Relaxed structures: Pm-3m MgPd(110) on P63/mmc Ru(10-10)

5 cells of MgPd(110) on 6 of Ru(10-10), with [1-1-1] along [1-210]; the film is strained by +3.1% and −4.0% in the plane and +1.4% along its normal. The learned potential PET-MAD placed the film on the substrate, for up to three pairs of terminations. DFT then relaxed up to 6 Å on each side of the interface, with the rest of the substrate held and the rest of the film rigid, and the same atoms of each slab alone.

The interface (30 Mg, 30 Pd and 60 Ru atoms), relaxed in r2SCAN+rVV10:
120
Lattice="-5.3983 0 0 -2.6992 -12.8008 0 0 0 38.4" pbc="T T F"
Ru -5.397 -9.605 7.576
Ru -2.698 -9.605 7.576
Ru -5.397 -5.338 7.576
Ru -2.698 -5.338 7.576
Ru -5.397 -1.071 7.576
Ru -2.698 -1.071 7.576
Ru -6.746 -11.738 8.238
Ru -4.047 -11.738 8.238
Ru -6.746 -7.471 8.238
Ru -4.047 -7.471 8.238
Ru -4.047 -3.204 8.238
Ru -1.348 -3.204 8.238
Ru -6.749 -9.602 9.761
Ru -4.05 -9.602 9.761
Ru -4.05 -5.335 9.761
Ru -1.35 -5.335 9.761
Ru -4.05 -1.068 9.761
Ru -1.35 -1.068 9.761
Ru -5.399 -11.736 10.531
Ru -2.699 -11.736 10.531
Ru -5.399 -7.469 10.531
Ru -2.699 -7.469 10.531
Ru -5.399 -3.202 10.531
Ru -2.699 -3.202 10.531
Ru -5.399 -9.601 12.115
Ru -2.7 -9.601 12.115
Ru -5.399 -5.334 12.115
Ru -2.7 -5.334 12.115
Ru -5.399 -1.067 12.115
Ru -2.7 -1.067 12.115
Ru -6.743 -11.736 12.867
Ru -4.045 -11.736 12.87
Ru -6.751 -7.467 12.88
Ru -4.047 -7.468 12.88
Ru -4.055 -3.199 12.867
Ru -1.355 -3.2 12.87
Ru -6.737 -9.595 14.462
Ru -4.037 -9.593 14.467
Ru -4.063 -5.34 14.462
Ru -1.365 -5.342 14.467
Ru -4.05 -1.067 14.475
Ru -1.351 -1.067 14.476
Ru -5.378 -11.721 15.194
Ru -2.68 -11.737 15.205
Ru -5.4 -7.467 15.204
Ru -2.701 -7.468 15.215
Ru -5.422 -3.215 15.194
Ru -2.722 -3.198 15.206
Ru -5.374 -9.557 16.77
Ru -2.674 -9.604 16.762
Ru -5.426 -5.378 16.77
Ru -2.728 -5.332 16.762
Ru -5.392 -1.077 16.78
Ru -2.708 -1.056 16.78
Ru -6.681 -11.722 17.418
Ru -4.022 -11.717 17.417
Ru -4.118 -3.212 17.416
Ru -1.379 -3.219 17.416
Ru -6.773 -7.485 17.512
Ru -4.029 -7.45 17.513
Pd -6.599 -9.863 19.34
Pd -4.215 -5.056 19.346
Mg -3.879 -9.923 19.458
Mg -1.538 -5.001 19.46
Mg -7.77 -12.617 19.626
Pd -5.729 -2.354 19.646
Mg -3.041 -2.303 19.621
Pd -5.08 -12.566 19.651
Mg -5.406 -7.46 19.823
Pd -2.706 -7.459 19.845
Mg -5.755 -11.267 21.792
Pd -3.062 -11.293 21.848
Mg -5.078 -3.665 21.79
Pd -2.373 -3.64 21.845
Pd -4.589 -8.764 21.93
Mg -1.905 -8.794 21.896
Pd -6.244 -6.167 21.932
Mg -3.531 -6.139 21.899
Pd -4.063 -1.065 21.852
Mg -1.365 -1.067 21.854
Mg -7.602 -12.594 24.099
Pd -4.91 -12.595 24.097
Mg -3.811 -10.051 24.134
Pd -6.506 -10.045 24.125
Mg -5.433 -7.476 24.137
Pd -2.733 -7.476 24.134
Pd -4.36 -4.906 24.126
Mg -1.656 -4.9 24.134
Mg -3.26 -2.357 24.098
Pd -0.553 -2.356 24.097
Mg -5.717 -11.325 26.376
Pd -3.018 -11.325 26.376
Pd -4.637 -8.765 26.376
Mg -1.938 -8.765 26.376
Pd -6.257 -6.205 26.376
Mg -3.557 -6.205 26.376
Mg -5.177 -3.644 26.376
Pd -2.478 -3.644 26.376
Pd -4.097 -1.084 26.376
Mg -1.398 -1.084 26.376
Mg -7.607 -12.604 28.594
Pd -4.908 -12.605 28.619
Pd -6.528 -10.045 28.619
Mg -3.828 -10.044 28.594
Mg -5.448 -7.484 28.594
Pd -2.749 -7.485 28.619
Pd -4.368 -4.925 28.619
Mg -1.669 -4.924 28.594
Mg -3.288 -2.364 28.594
Pd -0.59 -2.365 28.619
Pd -3.019 -11.323 30.724
Pd -4.638 -8.763 30.724
Pd -6.258 -6.203 30.724
Pd -2.479 -3.642 30.724
Pd -4.098 -1.082 30.724
Mg -5.717 -11.321 30.911
Mg -1.939 -8.761 30.911
Mg -3.558 -6.201 30.911
Mg -5.178 -3.641 30.911
Mg -1.399 -1.081 30.911

The strained slab of Pm-3m MgPd(110) alone (30 Mg and 30 Pd atoms), relaxed in r2SCAN+rVV10:
60
Lattice="-5.3983 0 0 -2.6992 -12.8008 0 0 0 25.6" pbc="T T F"
Mg -7.614 -12.607 7.08
Mg -3.837 -10.048 7.08
Mg -5.455 -7.487 7.08
Mg -1.677 -4.927 7.08
Mg -3.297 -2.367 7.08
Pd -4.915 -12.608 7.332
Pd -6.536 -10.047 7.332
Pd -2.756 -7.488 7.332
Pd -4.376 -4.927 7.332
Pd -0.597 -2.367 7.332
Pd -3.027 -11.329 9.39
Pd -4.647 -8.768 9.39
Pd -6.266 -6.208 9.39
Pd -2.487 -3.648 9.39
Pd -4.107 -1.088 9.39
Mg -5.726 -11.329 9.458
Mg -1.948 -8.769 9.459
Mg -3.567 -6.208 9.459
Mg -5.187 -3.648 9.459
Mg -1.408 -1.088 9.459
Mg -7.616 -12.61 11.652
Pd -4.917 -12.61 11.694
Pd -6.537 -10.05 11.694
Mg -3.838 -10.05 11.652
Mg -5.457 -7.49 11.652
Pd -2.758 -7.49 11.694
Pd -4.377 -4.929 11.694
Mg -1.678 -4.929 11.652
Mg -3.297 -2.369 11.652
Pd -0.598 -2.369 11.694
Mg -5.728 -11.331 13.922
Pd -3.029 -11.331 13.922
Pd -4.649 -8.771 13.922
Mg -1.949 -8.771 13.922
Pd -6.268 -6.211 13.922
Mg -3.569 -6.211 13.922
Mg -5.188 -3.651 13.922
Pd -2.489 -3.651 13.922
Pd -4.109 -1.091 13.922
Mg -1.41 -1.091 13.922
Mg -7.618 -12.611 16.14
Mg -3.84 -10.05 16.14
Mg -5.459 -7.49 16.14
Mg -1.68 -4.93 16.14
Mg -3.3 -2.37 16.14
Pd -4.92 -12.612 16.165
Pd -6.539 -10.052 16.165
Pd -2.76 -7.491 16.165
Pd -4.38 -4.931 16.165
Pd -0.601 -2.371 16.165
Pd -3.03 -11.329 18.27
Pd -4.65 -8.769 18.27
Pd -6.269 -6.209 18.27
Pd -2.49 -3.649 18.27
Pd -4.11 -1.089 18.27
Mg -5.729 -11.328 18.457
Mg -1.95 -8.768 18.457
Mg -3.57 -6.207 18.457
Mg -5.189 -3.647 18.457
Mg -1.41 -1.087 18.457
